Relaxed structures from a DFT study of Ga on Si's site at the Si core of the basal 90° Shockley partial in SiC (P63mc)

They can include metastable forms and reference structures, such as a clean host or a free molecule. Learned potentials proposed many of the starting structures, and made any amorphous part.

The defect in the dipole's cell (C448GaSi447, net moment 1 μB), relaxed in r2SCAN:
896
Lattice="19.5527 -20.1928 -1.5565 17.7566 20.1928 1.5522 0 0 12.3107" pbc="T T T"
Si 8.974 -2.385 -0.185
C 8.889 -5.503 -0.063
C 17.581 -17.963 -0.013
Si 19.373 -17.341 -0.008
C 19.456 -15.449 -0.01
Si 15.944 -14.789 -0.011
Si 21.245 -14.824 -0.011
C 15.972 -12.901 -0.011
C 21.283 -12.922 -0.013
Si 14.207 -12.271 -0.012
Si 19.513 -12.288 -0.012
Si 24.853 -12.31 -0.02
C 14.204 -10.399 -0.013
C 19.519 -10.397 -0.012
C 24.864 -10.4 -0.014
Si 12.429 -9.788 -0.014
Si 17.742 -9.765 -0.011
Si 23.081 -9.759 -0.012
Si 28.432 -9.759 -0.016
C 12.41 -7.915 -0.019
C 17.717 -7.873 -0.01
C 23.069 -7.853 -0.01
C 28.44 -7.832 -0.009
Si 8.882 -7.352 -0.035
Si 14.169 -7.281 -0.012
Si 19.487 -7.242 -0.01
Si 24.851 -7.206 -0.009
Si 30.233 -7.205 -0.018
C 14.128 -5.405 -0.009
C 19.431 -5.352 -0.008
C 24.813 -5.305 -0.006
C 30.262 -5.295 -0.024
Si 10.643 -4.886 -0.019
Si 5.408 -4.812 -0.021
Si 15.872 -4.748 -0.006
Si 21.197 -4.71 -0.009
Si 32.081 -4.688 -0.014
Si 26.598 -4.623 0.017
C 10.652 -3.055 -0.009
C 5.491 -2.926 -0.019
C 15.772 -2.857 0.001
C 21.08 -2.814 -0.012
C 32.186 -2.782 -0.028
C 26.478 -2.734 0.001
Si 13.988 -2.254 0.003
Si 3.791 -2.238 0.011
Si 19.264 -2.201 -0.005
Si 24.643 -2.147 -0.003
Si 30.391 -2.118 -0.019
C 13.785 -0.366 0.027
C 19.058 -0.314 -0.002
C 36.01 -0.303 -0.004
C 4.055 -0.346 0.071
Si 5.933 0.243 0.123
Si 11.991 0.229 0.071
Si 27.215 0.55 0.349
Si 9.406 0.205 1.202
C 8.072 -3.027 1.362
Si 25.075 0.522 1.427
C 8.969 2.095 1.413
C 20.233 -17.98 1.534
C 22.12 -15.466 1.529
C 16.808 -15.43 1.528
Si 23.921 -14.851 1.522
Si 18.587 -14.807 1.528
C 13.327 -12.879 1.528
C 18.623 -12.912 1.527
C 23.953 -12.94 1.521
Si 16.858 -12.279 1.527
Si 22.178 -12.297 1.525
C 11.549 -10.408 1.526
C 16.859 -10.397 1.527
C 22.188 -10.398 1.527
C 27.539 -10.41 1.522
Si 9.772 -9.806 1.523
Si 15.084 -9.774 1.527
Si 20.407 -9.763 1.528
Si 25.76 -9.754 1.525
C 9.764 -7.942 1.511
C 15.061 -7.892 1.526
C 20.386 -7.865 1.529
C 25.759 -7.834 1.529
Si 11.528 -7.323 1.526
Si 16.822 -7.256 1.529
Si 22.163 -7.23 1.529
Si 27.546 -7.176 1.533
C 6.256 -5.456 1.515
C 11.507 -5.463 1.529
C 16.769 -5.371 1.532
C 22.11 -5.336 1.531
C 27.551 -5.256 1.544
Si 8.029 -4.876 1.457
Si 13.24 -4.786 1.529
Si 18.523 -4.727 1.532
Si 23.886 -4.686 1.533
Si 29.394 -4.641 1.531
C 2.89 -2.871 1.541
C 13.166 -2.895 1.541
C 18.409 -2.834 1.534
C 23.768 -2.789 1.534
C 29.563 -2.778 1.528
Si 6.373 -2.358 1.526
Si 11.395 -2.31 1.526
Si 16.609 -2.217 1.542
Si 21.939 -2.184 1.533
Si 33.12 -2.177 1.527
C 21.699 -0.297 1.53
C 33.357 -0.279 1.507
Si 19.897 0.326 1.54
Si 35.163 0.338 1.528
Si 29.945 0.428 1.516
C 14.384 2.178 1.55
C 19.728 2.219 1.542
Si 5.183 2.797 1.544
Si 10.753 2.758 1.515
Si 16.155 2.821 1.546
Si 21.471 2.864 1.541
Si 31.869 2.909 1.542
C 5.249 4.697 1.535
C 10.689 4.66 1.53
C 16.069 4.712 1.542
C 21.398 4.748 1.545
C 31.928 4.79 1.543
Si 7.057 5.308 1.508
Si 12.47 5.316 1.539
Si 17.839 5.355 1.543
Si 28.428 5.463 1.547
C 7.077 7.229 1.526
C 12.444 7.226 1.54
C 17.799 7.25 1.543
C 23.12 7.282 1.547
C 28.426 7.325 1.543
Si 10.654 7.855 1.537
Si 16.013 7.87 1.543
Si 21.342 7.887 1.544
Si 26.651 7.918 1.547
C 10.657 9.772 1.541
C 16.007 9.765 1.544
C 21.329 9.765 1.542
C 26.643 9.778 1.538
Si 14.229 10.403 1.543
Si 19.558 10.396 1.543
Si 24.867 10.384 1.54
C 14.251 12.309 1.546
C 19.572 12.287 1.544
C 24.865 12.251 1.535
Si 16.039 12.93 1.546
Si 21.347 12.899 1.542
C 16.096 14.825 1.549
C 21.389 14.781 1.543
Si 17.892 15.45 1.549
Ga 27.637 -2.111 1.595
C 11.156 -0.42 1.592
C 1.345 -0.317 1.552
C 16.393 -0.331 1.558
Si 3.153 0.303 1.568
Si 14.571 0.285 1.583
C 3.354 2.194 1.551
C 30.101 2.313 1.555
C 24.923 2.374 1.553
Si 26.671 2.996 1.599
C 26.667 4.849 1.572
Si 23.148 5.403 1.55
C 18.007 17.347 1.555
Si 16.258 17.993 1.552
C 28.195 -0.148 1.714
C 6.746 -0.522 1.758
C 8.278 -0.527 2.471
Si 8.808 -2.357 2.905
Si 8.882 -7.339 3.045
C 8.877 -5.479 3.02
Si 10.617 -4.83 3.049
C 24.409 -0.248 3.009
C 30.804 -0.244 3.02
Si 7.943 2.72 2.971
C 7.955 4.642 3.026
C 17.576 -17.963 3.067
Si 19.369 -17.34 3.07
C 19.453 -15.448 3.067
Si 15.952 -14.779 3.067
Si 21.242 -14.823 3.066
C 15.977 -12.896 3.067
C 21.282 -12.922 3.065
Si 14.209 -12.274 3.068
Si 19.511 -12.288 3.066
Si 24.855 -12.312 3.058
C 14.206 -10.402 3.067
C 19.518 -10.397 3.067
C 24.865 -10.401 3.063
Si 12.431 -9.793 3.064
Si 17.741 -9.766 3.067
Si 23.082 -9.76 3.065
Si 28.431 -9.758 3.063
C 12.417 -7.925 3.059
C 17.716 -7.874 3.068
C 23.07 -7.852 3.068
C 28.44 -7.831 3.072
Si 14.172 -7.282 3.063
Si 19.486 -7.243 3.069
Si 24.852 -7.205 3.067
Si 30.233 -7.205 3.075
C 14.131 -5.406 3.064
C 19.429 -5.354 3.071
C 24.817 -5.305 3.07
C 30.263 -5.295 3.085
Si 5.409 -4.818 3.065
Si 15.872 -4.746 3.071
Si 21.195 -4.712 3.07
Si 32.085 -4.694 3.075
Si 26.603 -4.62 3.084
C 5.497 -2.94 3.073
C 10.574 -2.936 3.056
C 15.768 -2.853 3.078
C 21.074 -2.818 3.071
C 32.2 -2.796 3.088
Si 3.786 -2.248 3.081
Si 13.978 -2.247 3.085
Si 19.261 -2.202 3.074
Si 24.673 -2.146 3.06
Si 30.418 -2.126 3.058
C 13.7 -0.365 3.14
C 3.973 -0.35 3.11
C 19.049 -0.316 3.073
C 36.002 -0.301 3.077
Si 5.767 0.241 3.146
Si 0.506 0.321 3.094
Si 17.248 0.311 3.086
Si 22.552 0.356 3.053
Si 32.563 0.371 3.057
C 6.069 2.131 3.067
C 11.663 2.12 3.086
C 17.072 2.204 3.082
C 22.358 2.244 3.081
C 32.713 2.262 3.078
Si 2.489 2.831 3.093
Si 13.454 2.783 3.09
Si 18.827 2.843 3.079
Si 24.075 2.928 3.102
Si 34.49 2.875 3.078
Si 29.284 3.007 3.091
C 13.378 4.681 3.08
C 18.743 4.729 3.081
C 24.033 4.799 3.099
C 29.302 4.857 3.083
Si 9.759 5.28 3.065
Si 15.158 5.335 3.082
Si 20.501 5.373 3.082
Si 25.784 5.447 3.106
Si 31.073 5.442 3.081
C 9.758 7.208 3.075
C 15.123 7.238 3.082
C 20.464 7.262 3.082
C 25.77 7.313 3.09
Si 7.978 7.864 3.069
Si 13.333 7.861 3.081
Si 18.683 7.878 3.081
Si 23.994 7.904 3.085
Si 29.311 7.922 3.082
C 13.332 9.767 3.083
C 18.672 9.765 3.082
C 23.983 9.77 3.079
Si 11.552 10.42 3.081
Si 16.898 10.399 3.082
Si 22.211 10.391 3.081
C 11.568 12.342 3.084
C 16.919 12.298 3.084
C 22.217 12.27 3.08
Si 18.699 12.918 3.084
Si 23.99 12.869 3.073
Si 13.364 12.953 3.084
C 18.754 14.808 3.087
C 13.411 14.854 3.085
Si 20.539 15.427 3.084
Si 15.221 15.468 3.087
C 15.333 17.367 3.089
Si 18.913 17.979 3.095
C 26.488 -2.733 3.157
Si 11.821 0.22 3.187
C 27.53 2.391 3.155
Si 27.872 0.582 3.419
Si 8.34 0.214 4.293
C 8.058 -3.006 4.496
Si 29.99 0.542 4.493
C 8.797 2.082 4.503
C 20.231 -17.978 4.608
Si 22.039 -17.359 4.611
C 22.12 -15.465 4.604
C 16.805 -15.433 4.606
Si 18.585 -14.809 4.607
Si 23.92 -14.849 4.597
C 13.323 -12.887 4.607
C 18.623 -12.913 4.606
C 23.953 -12.939 4.597
Si 16.857 -12.28 4.607
Si 22.178 -12.296 4.603
C 11.549 -10.408 4.603
C 16.858 -10.397 4.607
C 22.189 -10.397 4.605
C 27.538 -10.411 4.599
Si 9.773 -9.806 4.598
Si 15.084 -9.773 4.605
Si 20.408 -9.762 4.606
Si 25.759 -9.755 4.603
C 9.765 -7.944 4.584
C 15.06 -7.89 4.604
C 20.389 -7.862 4.607
C 25.758 -7.834 4.607
Si 11.527 -7.321 4.589
Si 16.822 -7.256 4.607
Si 22.166 -7.226 4.606
Si 27.543 -7.18 4.612
C 6.257 -5.462 4.597
C 11.506 -5.457 4.582
C 16.768 -5.371 4.609
C 22.117 -5.33 4.609
C 27.533 -5.254 4.626
Si 8.02 -4.867 4.556
Si 13.246 -4.797 4.603
Si 18.522 -4.727 4.61
Si 23.895 -4.674 4.606
Si 29.335 -4.61 4.605
C 2.893 -2.865 4.621
C 13.18 -2.917 4.613
C 18.408 -2.834 4.613
C 23.781 -2.771 4.61
C 29.335 -2.636 4.599
Si 11.414 -2.363 4.626
Si 6.377 -2.299 4.609
Si 16.609 -2.217 4.617
Si 21.94 -2.18 4.608
Si 33.134 -2.177 4.611
C 1.36 -0.317 4.642
C 16.406 -0.331 4.624
C 21.695 -0.296 4.584
C 33.36 -0.28 4.608
Si 14.596 0.287 4.64
Si 19.893 0.327 4.604
Si 35.162 0.339 4.618
Si 25.122 0.39 4.597
C 3.369 2.188 4.635
C 14.399 2.18 4.623
C 19.723 2.219 4.617
C 24.961 2.287 4.633
C 30.141 2.391 4.624
Si 10.684 2.685 4.599
Si 5.203 2.782 4.628
Si 16.163 2.824 4.621
Si 21.464 2.864 4.617
Si 31.896 2.941 4.62
C 10.656 4.619 4.61
C 5.257 4.687 4.615
C 16.073 4.714 4.62
C 21.395 4.75 4.621
C 31.941 4.811 4.62
Si 7.064 5.295 4.588
Si 12.453 5.296 4.616
Si 17.841 5.356 4.62
Si 23.142 5.416 4.627
Si 28.427 5.452 4.632
C 7.08 7.221 4.604
C 12.436 7.216 4.618
C 17.8 7.251 4.62
C 23.116 7.29 4.624
C 28.426 7.319 4.623
Si 10.652 7.855 4.614
Si 16.014 7.871 4.62
Si 21.34 7.89 4.621
Si 26.651 7.917 4.626
C 10.657 9.773 4.618
C 16.007 9.765 4.621
C 21.327 9.767 4.62
C 26.643 9.776 4.616
Si 14.229 10.405 4.62
Si 19.557 10.396 4.621
Si 24.868 10.386 4.617
C 14.251 12.312 4.622
C 19.571 12.286 4.622
C 24.866 12.255 4.612
Si 16.039 12.931 4.623
Si 21.346 12.898 4.62
C 16.096 14.826 4.625
C 21.389 14.779 4.621
Si 17.892 15.451 4.626
C 18.006 17.35 4.633
Si 16.255 17.994 4.631
Si 27.362 -2.083 4.661
C 6.594 -0.403 4.688
Si 3.181 0.298 4.667
Si 26.669 2.983 4.677
C 26.663 4.84 4.65
C 11.025 -0.534 4.836
C 26.908 -0.228 4.777
C 9.483 -0.554 5.513
Si 8.974 -2.385 5.97
C 17.58 -17.964 6.142
Si 19.372 -17.342 6.147
C 19.456 -15.449 6.145
Si 15.941 -14.793 6.145
Si 21.245 -14.824 6.144
C 15.97 -12.904 6.144
C 21.283 -12.922 6.142
Si 14.206 -12.272 6.144
Si 19.512 -12.288 6.144
Si 24.853 -12.31 6.135
C 14.204 -10.4 6.143
C 19.519 -10.396 6.144
C 24.864 -10.4 6.141
Si 12.429 -9.788 6.141
Si 17.742 -9.765 6.144
Si 23.083 -9.757 6.143
Si 28.432 -9.762 6.139
C 12.41 -7.915 6.136
C 17.717 -7.873 6.145
C 23.073 -7.846 6.146
C 28.442 -7.835 6.146
Si 8.882 -7.352 6.12
Si 14.169 -7.281 6.143
Si 19.487 -7.242 6.146
Si 24.857 -7.199 6.145
Si 30.234 -7.207 6.138
C 8.889 -5.503 6.092
C 14.127 -5.405 6.146
C 19.431 -5.352 6.148
C 30.26 -5.29 6.134
Si 10.643 -4.886 6.136
Si 5.409 -4.812 6.134
Si 15.872 -4.748 6.149
Si 21.196 -4.709 6.147
Si 32.08 -4.691 6.143
C 10.652 -3.055 6.146
C 5.492 -2.926 6.136
C 21.074 -2.813 6.148
C 32.164 -2.784 6.139
Si 30.371 -2.117 6.121
C 24.247 -0.262 6.104
C 30.646 -0.22 6.085
Si 22.494 0.351 6.13
Si 32.504 0.372 6.129
C 11.69 2.121 6.142
Si 7.954 2.723 6.09
C 7.959 4.645 6.125
Si 9.76 5.283 6.144
Si 7.978 7.863 6.146
C 24.826 -5.286 6.151
Si 26.619 -4.619 6.183
C 15.771 -2.857 6.156
Si 13.987 -2.253 6.158
Si 3.791 -2.238 6.166
Si 19.26 -2.2 6.152
Si 24.64 -2.126 6.166
C 13.785 -0.366 6.183
C 4.056 -0.346 6.227
C 19.056 -0.313 6.154
C 36.01 -0.303 6.151
Si 11.991 0.229 6.226
Si 0.5 0.323 6.168
Si 17.241 0.311 6.167
C 6.1 2.14 6.184
C 17.07 2.203 6.163
C 22.349 2.245 6.153
C 32.7 2.258 6.157
C 27.517 2.358 6.225
Si 13.466 2.795 6.153
Si 18.826 2.84 6.159
Si 24.068 2.934 6.155
Si 34.484 2.87 6.159
Si 29.27 2.953 6.178
C 13.383 4.688 6.155
C 18.742 4.728 6.159
C 24.029 4.803 6.159
C 29.294 4.823 6.169
Si 15.161 5.338 6.157
Si 20.501 5.372 6.161
Si 25.782 5.447 6.181
Si 31.065 5.429 6.16
C 9.759 7.21 6.152
C 15.125 7.24 6.158
C 20.464 7.261 6.16
C 25.769 7.312 6.167
Si 13.334 7.86 6.156
Si 18.683 7.878 6.16
Si 23.993 7.904 6.163
Si 29.311 7.923 6.16
C 13.334 9.764 6.158
C 18.672 9.765 6.16
C 23.983 9.77 6.157
Si 11.555 10.414 6.158
Si 16.898 10.399 6.16
Si 22.21 10.39 6.158
C 11.575 12.33 6.163
C 16.918 12.298 6.162
C 22.217 12.27 6.158
Si 13.368 12.948 6.163
Si 18.699 12.918 6.161
Si 23.99 12.866 6.152
C 13.419 14.848 6.167
C 18.754 14.809 6.164
Si 20.539 15.43 6.163
Si 15.225 15.466 6.167
C 15.341 17.365 6.173
Si 18.915 17.979 6.175
C 26.565 -2.679 6.252
Si 5.933 0.243 6.278
Si 27.18 0.541 6.516
Si 9.406 0.205 7.357
C 8.072 -3.028 7.518
Si 8.029 -4.876 7.612
Si 25.077 0.532 7.565
C 8.969 2.095 7.568
C 20.233 -17.98 7.688
C 22.121 -15.467 7.684
C 16.807 -15.431 7.683
Si 23.921 -14.851 7.677
Si 18.586 -14.807 7.683
C 13.326 -12.88 7.683
C 18.623 -12.912 7.682
C 23.953 -12.94 7.676
Si 16.857 -12.28 7.682
Si 22.179 -12.296 7.68
C 11.549 -10.408 7.681
C 16.859 -10.397 7.682
C 22.19 -10.396 7.682
C 27.539 -10.411 7.677
Si 9.772 -9.805 7.679
Si 15.084 -9.774 7.682
Si 20.408 -9.762 7.683
Si 25.76 -9.755 7.68
C 9.764 -7.941 7.666
C 15.061 -7.892 7.681
C 20.388 -7.863 7.685
C 25.76 -7.833 7.684
Si 11.528 -7.323 7.681
Si 16.822 -7.256 7.684
Si 22.165 -7.227 7.685
Si 27.548 -7.19 7.688
C 6.256 -5.456 7.671
C 11.507 -5.463 7.684
C 16.768 -5.371 7.687
C 22.114 -5.332 7.686
C 27.555 -5.27 7.7
Si 13.24 -4.786 7.685
Si 18.522 -4.727 7.687
Si 23.889 -4.678 7.688
Si 29.383 -4.659 7.687
C 2.891 -2.871 7.697
C 13.166 -2.895 7.697
C 18.406 -2.833 7.69
C 23.77 -2.783 7.689
C 29.453 -2.759 7.688
Si 6.373 -2.358 7.681
Si 11.395 -2.31 7.681
Si 16.607 -2.217 7.697
Si 21.934 -2.18 7.688
Si 33.115 -2.177 7.683
C 11.156 -0.42 7.747
C 1.346 -0.317 7.706
C 16.393 -0.331 7.715
C 21.697 -0.294 7.685
C 33.359 -0.281 7.66
Si 3.154 0.303 7.723
Si 14.571 0.285 7.739
Si 19.895 0.327 7.695
Si 35.164 0.337 7.682
Si 29.931 0.397 7.681
C 3.354 2.194 7.706
C 14.383 2.178 7.705
C 19.727 2.22 7.697
C 30.086 2.29 7.713
C 24.915 2.384 7.707
Si 5.183 2.797 7.699
Si 10.753 2.758 7.67
Si 16.155 2.821 7.701
Si 21.47 2.865 7.696
Si 31.861 2.897 7.7
C 5.25 4.697 7.691
C 10.689 4.66 7.686
C 16.069 4.712 7.698
C 21.397 4.749 7.7
C 26.666 4.848 7.728
C 31.922 4.782 7.699
Si 7.057 5.308 7.663
Si 12.47 5.316 7.694
Si 17.839 5.355 7.698
Si 23.147 5.405 7.706
Si 28.427 5.461 7.703
C 7.077 7.229 7.681
C 12.444 7.226 7.696
C 17.799 7.25 7.698
C 23.119 7.283 7.702
C 28.426 7.325 7.698
Si 10.655 7.854 7.693
Si 16.013 7.87 7.698
Si 21.341 7.887 7.699
Si 26.651 7.919 7.703
C 10.658 9.771 7.697
C 16.007 9.764 7.699
C 21.329 9.765 7.698
C 26.643 9.779 7.693
Si 14.229 10.402 7.699
Si 19.558 10.396 7.698
Si 24.867 10.384 7.695
C 14.252 12.308 7.701
C 19.572 12.287 7.699
C 24.865 12.251 7.69
Si 16.04 12.929 7.702
Si 21.347 12.899 7.697
C 16.097 14.824 7.705
C 21.39 14.781 7.698
Si 17.892 15.449 7.705
C 18.008 17.346 7.712
Si 16.259 17.993 7.709
Si 27.655 -2.1 7.756
Si 26.665 2.994 7.756
C 6.746 -0.522 7.914
C 28.16 -0.239 7.881
C 8.278 -0.527 8.627
Si 8.808 -2.357 9.061
Si 7.943 2.72 9.127
C 17.578 -17.963 9.221
Si 19.369 -17.34 9.225
C 19.454 -15.448 9.222
Si 15.952 -14.779 9.222
Si 21.243 -14.823 9.221
C 15.977 -12.896 9.222
C 21.282 -12.921 9.219
Si 14.209 -12.274 9.223
Si 19.511 -12.288 9.221
Si 24.855 -12.312 9.213
C 14.206 -10.402 9.222
C 19.518 -10.396 9.222
C 24.866 -10.401 9.218
Si 12.431 -9.793 9.219
Si 17.741 -9.766 9.222
Si 23.084 -9.758 9.221
Si 28.432 -9.761 9.219
C 12.416 -7.925 9.215
C 17.717 -7.874 9.223
C 23.074 -7.847 9.223
C 28.442 -7.835 9.227
Si 8.881 -7.339 9.2
Si 14.171 -7.282 9.218
Si 19.486 -7.243 9.223
Si 24.857 -7.201 9.224
Si 30.234 -7.207 9.23
C 8.877 -5.479 9.175
C 14.13 -5.406 9.219
C 19.429 -5.353 9.225
C 24.828 -5.29 9.224
C 30.262 -5.29 9.238
Si 5.409 -4.818 9.22
Si 10.617 -4.83 9.205
Si 15.871 -4.746 9.226
Si 21.194 -4.711 9.225
Si 32.086 -4.698 9.23
Si 26.621 -4.623 9.229
C 5.497 -2.94 9.228
C 10.574 -2.936 9.211
C 15.768 -2.853 9.234
C 21.071 -2.817 9.224
C 32.182 -2.801 9.234
C 26.57 -2.687 9.218
Si 3.786 -2.248 9.236
Si 13.978 -2.247 9.241
Si 19.259 -2.202 9.229
Si 24.678 -2.129 9.199
Si 30.405 -2.12 9.231
C 19.051 -0.316 9.23
C 36.004 -0.302 9.231
C 24.411 -0.24 9.157
C 30.812 -0.25 9.174
Si 0.506 0.321 9.249
Si 17.249 0.311 9.242
Si 22.556 0.358 9.205
Si 32.564 0.363 9.211
C 6.069 2.131 9.223
C 11.663 2.12 9.241
C 17.073 2.204 9.238
C 22.357 2.246 9.236
C 32.711 2.257 9.233
Si 2.489 2.831 9.248
Si 13.454 2.783 9.245
Si 18.827 2.843 9.235
Si 34.488 2.872 9.233
Si 29.28 3.001 9.247
C 7.955 4.642 9.181
C 13.378 4.681 9.236
C 18.743 4.729 9.236
C 29.301 4.853 9.237
Si 9.759 5.279 9.22
Si 15.158 5.335 9.238
Si 20.501 5.373 9.238
Si 31.072 5.439 9.237
C 9.758 7.207 9.23
C 15.123 7.238 9.237
C 20.464 7.262 9.238
C 25.77 7.314 9.245
Si 7.978 7.863 9.224
Si 13.333 7.86 9.237
Si 18.683 7.878 9.237
Si 23.993 7.905 9.241
Si 29.311 7.922 9.237
C 13.332 9.766 9.238
C 18.673 9.765 9.237
C 23.983 9.77 9.235
Si 11.553 10.419 9.236
Si 16.898 10.399 9.238
Si 22.21 10.391 9.236
C 11.569 12.342 9.24
C 16.919 12.297 9.239
C 22.216 12.27 9.235
Si 18.699 12.918 9.239
Si 23.99 12.869 9.229
Si 13.366 12.95 9.239
C 18.755 14.807 9.242
C 13.412 14.851 9.24
Si 20.54 15.427 9.24
Si 15.222 15.466 9.242
C 15.329 17.366 9.244
C 13.7 -0.365 9.295
C 3.973 -0.35 9.266
Si 5.767 0.241 9.302
Si 11.821 0.22 9.343
C 27.53 2.377 9.301
Si 24.072 2.93 9.256
C 24.032 4.801 9.255
Si 25.782 5.449 9.26
Si 18.914 17.979 9.25
Si 27.872 0.565 9.592
Si 8.34 0.214 10.449
Si 29.983 0.541 10.642
C 9.764 -7.944 10.739
Si 11.527 -7.321 10.744
C 11.506 -5.457 10.737
Si 8.02 -4.867 10.711
C 8.058 -3.006 10.651
C 23.784 -2.77 10.744
C 21.703 -0.295 10.74
C 8.797 2.082 10.658
Si 7.064 5.295 10.743
C 20.231 -17.978 10.763
Si 22.039 -17.359 10.766
C 22.12 -15.465 10.759
C 16.807 -15.432 10.761
Si 18.586 -14.808 10.762
Si 23.92 -14.849 10.752
C 13.324 -12.885 10.762
C 18.623 -12.912 10.761
C 23.953 -12.939 10.752
Si 16.858 -12.279 10.762
Si 22.178 -12.296 10.757
C 11.549 -10.408 10.758
C 16.859 -10.396 10.761
C 22.189 -10.397 10.759
C 27.538 -10.411 10.755
Si 9.773 -9.806 10.753
Si 15.084 -9.773 10.76
Si 20.408 -9.762 10.76
Si 25.759 -9.755 10.758
C 15.06 -7.89 10.759
C 20.388 -7.862 10.762
C 25.758 -7.834 10.762
Si 16.822 -7.256 10.761
Si 22.166 -7.227 10.762
Si 27.543 -7.181 10.766
C 6.257 -5.462 10.752
C 16.768 -5.371 10.764
C 22.117 -5.33 10.762
C 27.532 -5.254 10.775
Si 13.246 -4.797 10.759
Si 18.523 -4.727 10.765
Si 23.895 -4.675 10.762
Si 29.335 -4.609 10.767
C 2.893 -2.865 10.776
C 13.18 -2.917 10.769
C 18.408 -2.834 10.768
C 29.335 -2.634 10.766
Si 11.414 -2.363 10.782
Si 6.377 -2.299 10.764
Si 16.61 -2.218 10.772
Si 21.943 -2.181 10.755
Si 33.137 -2.177 10.762
Si 27.359 -2.085 10.826
C 6.594 -0.403 10.843
C 1.36 -0.317 10.797
C 16.407 -0.331 10.779
C 33.365 -0.281 10.761
Si 3.18 0.298 10.823
Si 14.596 0.287 10.796
Si 19.896 0.327 10.761
Si 35.163 0.338 10.772
Si 25.124 0.388 10.751
C 3.369 2.188 10.79
C 14.399 2.18 10.779
C 19.724 2.219 10.773
C 24.962 2.286 10.785
C 30.142 2.392 10.777
Si 10.684 2.685 10.754
Si 5.203 2.782 10.783
Si 16.163 2.824 10.776
Si 21.466 2.864 10.773
Si 31.895 2.94 10.774
Si 26.669 2.982 10.824
C 10.656 4.619 10.765
C 5.257 4.687 10.771
C 16.073 4.714 10.775
C 21.396 4.749 10.777
C 26.663 4.84 10.8
C 31.942 4.811 10.774
Si 12.453 5.296 10.771
Si 17.841 5.356 10.775
Si 23.142 5.415 10.783
Si 28.427 5.453 10.785
C 7.08 7.221 10.759
C 12.436 7.215 10.773
C 17.8 7.251 10.776
C 23.116 7.289 10.78
C 28.426 7.32 10.778
Si 10.653 7.854 10.769
Si 16.014 7.87 10.775
Si 21.34 7.89 10.777
Si 26.651 7.917 10.781
C 10.658 9.771 10.773
C 16.008 9.765 10.776
C 21.328 9.766 10.775
C 26.643 9.776 10.771
Si 14.23 10.404 10.776
Si 19.557 10.396 10.776
Si 24.868 10.386 10.772
C 14.252 12.311 10.777
C 19.571 12.286 10.777
C 24.866 12.255 10.767
Si 16.04 12.93 10.778
Si 21.346 12.898 10.775
C 16.097 14.825 10.78
C 21.389 14.779 10.777
Si 17.892 15.451 10.781
C 18.007 17.349 10.786
Si 16.257 17.993 10.784
C 26.894 -0.234 10.94
C 11.025 -0.534 10.992
C 9.483 -0.554 11.668
C 30.656 -0.214 12.237
Si 7.954 2.723 12.246
C 24.261 -0.268 12.262
Si 0.5 0.323 12.324
Si 17.243 0.31 12.322
Si 22.501 0.35 12.291
Si 32.505 0.374 12.28
C 6.1 2.14 12.339
C 11.69 2.121 12.297
C 17.07 2.203 12.318
C 22.352 2.244 12.309
C 32.704 2.261 12.31
Si 13.466 2.795 12.308
Si 18.827 2.84 12.315
Si 24.072 2.93 12.308
Si 34.486 2.871 12.313
Si 29.274 2.959 12.33
C 7.959 4.645 12.281
C 13.383 4.688 12.311
C 18.743 4.728 12.315
C 24.032 4.799 12.316
C 29.296 4.829 12.322
Si 9.76 5.283 12.3
Si 15.161 5.338 12.312
Si 20.502 5.372 12.316
Si 25.784 5.445 12.334
Si 31.067 5.432 12.315
C 9.759 7.21 12.307
C 15.125 7.24 12.313
C 20.464 7.261 12.316
C 25.77 7.311 12.322
Si 7.978 7.863 12.302
Si 13.334 7.86 12.311
Si 18.683 7.878 12.315
Si 23.994 7.904 12.318
Si 29.311 7.923 12.314
C 13.334 9.764 12.313
C 18.672 9.765 12.315
C 23.983 9.77 12.312
Si 11.555 10.414 12.313
Si 16.898 10.399 12.315
Si 22.211 10.39 12.314
C 11.575 12.33 12.317
C 16.919 12.298 12.317
C 22.217 12.27 12.313
Si 13.368 12.948 12.318
Si 18.699 12.918 12.317
Si 23.99 12.866 12.308
C 13.419 14.847 12.321
C 18.754 14.809 12.319
Si 20.539 15.43 12.318
Si 15.226 15.465 12.32
C 15.343 17.364 12.321
Si 18.915 17.979 12.33
C 27.516 2.369 12.37
